Relaxed structures: P63/mmc Ti(10-10) on R-3m CuAlO2(01-12)

6 cells of Ti(10-10) on 5 of CuAlO2(01-12), with [1-210] along [01-1-1]; the film is strained by +1.9% and +0.4% in the plane and −0.8% along its normal. The learned potential PET-MAD placed the film on the substrate, for up to three pairs of terminations. DFT then relaxed up to 6 Å on each side of the interface, with the rest of the substrate held and the rest of the film rigid, and the same atoms of each slab alone.

The interface (Al40Cu40O80Ti60), relaxed in r2SCAN+rVV10:
220
Lattice="0 5.8806 0 -14.1716 0 0 0 0 43.2" pbc="T T F"
O -12.755 2.818 6.63
O -9.921 2.818 6.63
O -7.087 2.818 6.63
O -4.253 2.818 6.63
O -1.418 2.818 6.63
Cu -12.754 1.032 7.118
Cu -9.92 1.032 7.118
Cu -7.086 1.032 7.118
Cu -4.251 1.032 7.118
Cu -1.417 1.032 7.118
Al -11.338 3.791 7.194
Al -8.504 3.791 7.194
Al -5.669 3.791 7.194
Al -2.835 3.791 7.194
Al -0.001 3.791 7.194
O -12.755 5.087 7.539
O -9.921 5.087 7.539
O -7.087 5.087 7.539
O -4.252 5.087 7.539
O -1.418 5.087 7.539
O -11.338 3.541 9.027
O -8.504 3.541 9.027
O -5.67 3.541 9.027
O -2.835 3.541 9.027
O -0.001 3.541 9.027
Cu -11.336 1.752 9.499
Cu -8.502 1.752 9.499
Cu -5.668 1.752 9.499
Cu -2.833 1.752 9.499
Cu 0.001 1.752 9.499
Al -12.755 4.711 9.469
Al -9.921 4.711 9.469
Al -7.087 4.711 9.469
Al -4.253 4.711 9.469
Al -1.418 4.711 9.469
O -11.338 5.853 9.977
O -8.503 5.853 9.977
O -5.669 5.853 9.977
O -2.835 5.853 9.977
O 0 5.853 9.977
O -12.755 4.255 11.325
O -9.92 4.255 11.325
O -7.086 4.255 11.325
O -4.252 4.255 11.325
O -1.417 4.255 11.325
Cu -12.754 2.466 11.835
Cu -9.92 2.466 11.835
Cu -7.086 2.466 11.835
Cu -4.252 2.466 11.835
Cu -1.417 2.466 11.835
Al -11.337 5.406 11.835
Al -8.503 5.406 11.835
Al -5.669 5.406 11.835
Al -2.834 5.406 11.835
Al 0 5.406 11.835
O -12.754 0.677 12.353
O -9.92 0.677 12.353
O -7.086 0.677 12.353
O -4.252 0.677 12.353
O -1.417 0.677 12.353
O -11.337 4.937 13.674
O -8.503 4.937 13.674
O -5.669 4.937 13.674
O -2.834 4.937 13.674
O 0 4.937 13.674
Al -12.754 0.208 14.192
Al -9.92 0.208 14.192
Al -7.086 0.208 14.192
Al -4.252 0.208 14.192
Al -1.417 0.208 14.192
Cu -11.337 3.148 14.192
Cu -8.503 3.148 14.192
Cu -5.669 3.148 14.192
Cu -2.834 3.148 14.192
Cu 0 3.148 14.192
O -11.337 1.36 14.71
O -8.503 1.36 14.71
O -5.669 1.36 14.71
O -2.834 1.36 14.71
O 0 1.36 14.71
O -12.754 5.62 16.032
O -9.92 5.62 16.032
O -7.086 5.62 16.032
O -4.252 5.62 16.032
O -1.417 5.62 16.032
Al -11.337 0.891 16.55
Al -8.503 0.891 16.55
Al -5.669 0.891 16.55
Al -2.834 0.891 16.55
Al 0 0.891 16.55
Cu -12.754 3.832 16.55
Cu -9.92 3.832 16.55
Cu -7.086 3.832 16.55
Cu -4.252 3.832 16.55
Cu -1.417 3.832 16.55
O -12.754 2.043 17.068
O -9.92 2.043 17.068
O -7.086 2.043 17.068
O -4.252 2.043 17.068
O -1.417 2.043 17.068
O -11.337 0.422 18.389
O -8.503 0.422 18.389
O -5.669 0.422 18.389
O -2.834 0.422 18.389
O 0 0.422 18.389
Al -12.754 1.574 18.907
Al -9.92 1.574 18.907
Al -7.086 1.574 18.907
Al -4.252 1.574 18.907
Al -1.417 1.574 18.907
Cu -11.337 4.515 18.907
Cu -8.503 4.515 18.907
Cu -5.669 4.515 18.907
Cu -2.834 4.515 18.907
Cu 0 4.515 18.907
O -11.334 2.732 19.437
O -8.496 2.733 19.438
O -5.675 2.733 19.438
O -2.837 2.732 19.436
O 0 2.743 19.438
O -9.931 1.075 20.723
O -7.086 1.073 20.715
O -4.24 1.075 20.723
O -12.78 1.122 20.756
O -1.392 1.121 20.755
Al -8.497 2.213 21.244
Al -5.674 2.213 21.244
Cu -12.77 5.211 21.25
Cu -9.899 5.157 21.247
Cu -4.272 5.157 21.247
Cu -1.402 5.211 21.25
Al -11.341 2.231 21.27
Al -2.83 2.231 21.27
Al 0 2.309 21.293
Cu -7.085 5.163 21.32
O -12.718 3.444 21.825
O -1.453 3.444 21.825
O -9.879 3.384 21.852
O -7.085 3.387 21.94
O -4.292 3.384 21.852
O -8.502 1.586 22.967
O -5.669 1.586 22.967
O -11.381 1.711 23.044
O -2.79 1.711 23.044
O 0 1.869 23.194
Cu 0 0.071 23.551
Al -9.903 2.639 23.584
Al -4.267 2.639 23.585
Al -7.085 2.561 23.665
Al -12.675 2.974 23.684
Al -1.496 2.974 23.684
O 0 4.19 23.998
Cu -8.313 0.189 24.375
Cu -5.86 0.189 24.375
O -11.077 3.728 24.489
O -3.093 3.728 24.488
Cu -11.432 0.764 24.824
Cu -2.736 0.764 24.824
O -8.495 3.133 24.828
O -5.675 3.134 24.827
Ti -9.712 4.573 25.804
Ti -4.458 4.573 25.803
Ti 0.001 1.519 25.92
Ti 0 4.353 25.922
Ti -9.18 1.588 26.322
Ti -4.99 1.588 26.322
Ti -11.826 2.941 26.53
Ti -2.345 2.94 26.529
Ti -7.085 3.382 26.512
Ti -7.085 0.002 26.773
Ti -11.873 5.868 27.054
Ti -2.295 5.868 27.054
Ti 0.001 3.012 28.387
Ti -9.507 3.163 28.361
Ti -4.664 3.164 28.36
Ti -9.441 0.026 28.509
Ti -4.728 0.026 28.508
Ti 0.001 0.086 28.566
Ti -7.084 1.651 29.021
Ti -11.793 1.554 29.278
Ti -2.376 1.554 29.278
Ti -11.833 4.475 29.334
Ti -7.085 4.507 29.301
Ti -2.336 4.475 29.333
Ti -14.169 1.536 30.972
Ti -9.445 1.536 30.972
Ti -4.722 1.536 30.972
Ti -14.169 4.476 30.972
Ti -9.445 4.476 30.972
Ti -4.722 4.476 30.972
Ti -11.806 0.071 31.796
Ti -7.082 0.071 31.796
Ti -2.358 0.071 31.796
Ti -11.806 3.011 31.796
Ti -7.082 3.011 31.796
Ti -2.358 3.011 31.796
Ti -9.454 0.062 33.495
Ti -4.73 0.062 33.495
Ti -0.006 0.062 33.495
Ti -9.454 3.003 33.495
Ti -4.73 3.003 33.495
Ti -0.006 3.003 33.495
Ti -11.816 1.538 34.287
Ti -7.092 1.538 34.287
Ti -2.368 1.538 34.287
Ti -11.816 4.478 34.287
Ti -7.092 4.478 34.287
Ti -2.368 4.478 34.287
Ti -9.453 1.519 35.87
Ti -4.729 1.519 35.87
Ti -0.005 1.519 35.87
Ti -9.453 4.459 35.87
Ti -4.729 4.459 35.87
Ti -0.005 4.459 35.87
Ti -11.82 0.058 36.642
Ti -7.096 0.058 36.642
Ti -2.372 0.058 36.642
Ti -11.82 2.999 36.642
Ti -7.096 2.999 36.642
Ti -2.372 2.999 36.642

The strained slab of P63/mmc Ti(10-10) alone (Ti60), relaxed in r2SCAN+rVV10:
60
Lattice="0 5.8806 0 -14.1716 0 0 0 0 24" pbc="T T F"
Ti -14.16 1.644 6.671
Ti -9.436 1.644 6.671
Ti -4.712 1.644 6.671
Ti -14.16 4.585 6.671
Ti -9.436 4.585 6.671
Ti -4.712 4.585 6.671
Ti -11.795 0.175 7.456
Ti -7.071 0.175 7.456
Ti -2.347 0.175 7.456
Ti -11.795 3.115 7.456
Ti -7.071 3.115 7.456
Ti -2.347 3.115 7.456
Ti -14.157 0.173 9.072
Ti -9.433 0.173 9.072
Ti -4.709 0.173 9.072
Ti -14.157 3.113 9.072
Ti -9.433 3.113 9.072
Ti -4.709 3.113 9.072
Ti -11.794 1.645 9.89
Ti -7.07 1.645 9.89
Ti -2.347 1.645 9.89
Ti -11.794 4.585 9.89
Ti -7.07 4.585 9.89
Ti -2.347 4.585 9.89
Ti -14.155 1.642 11.584
Ti -9.431 1.642 11.584
Ti -4.707 1.642 11.584
Ti -14.155 4.582 11.584
Ti -9.431 4.582 11.584
Ti -4.707 4.582 11.584
Ti -11.791 0.177 12.409
Ti -7.067 0.177 12.409
Ti -2.344 0.177 12.409
Ti -11.791 3.118 12.409
Ti -7.067 3.118 12.409
Ti -2.344 3.118 12.409
Ti -14.163 0.169 14.108
Ti -9.439 0.169 14.108
Ti -4.715 0.169 14.108
Ti -14.163 3.109 14.108
Ti -9.439 3.109 14.108
Ti -4.715 3.109 14.108
Ti -11.801 1.645 14.9
Ti -7.077 1.645 14.9
Ti -2.353 1.645 14.9
Ti -11.801 4.585 14.9
Ti -7.077 4.585 14.9
Ti -2.353 4.585 14.9
Ti -14.162 1.625 16.483
Ti -9.439 1.625 16.483
Ti -4.715 1.625 16.483
Ti -14.162 4.566 16.483
Ti -9.439 4.566 16.483
Ti -4.715 4.566 16.483
Ti -11.805 0.165 17.254
Ti -7.081 0.165 17.254
Ti -2.358 0.165 17.254
Ti -11.805 3.105 17.254
Ti -7.081 3.105 17.254
Ti -2.358 3.105 17.254
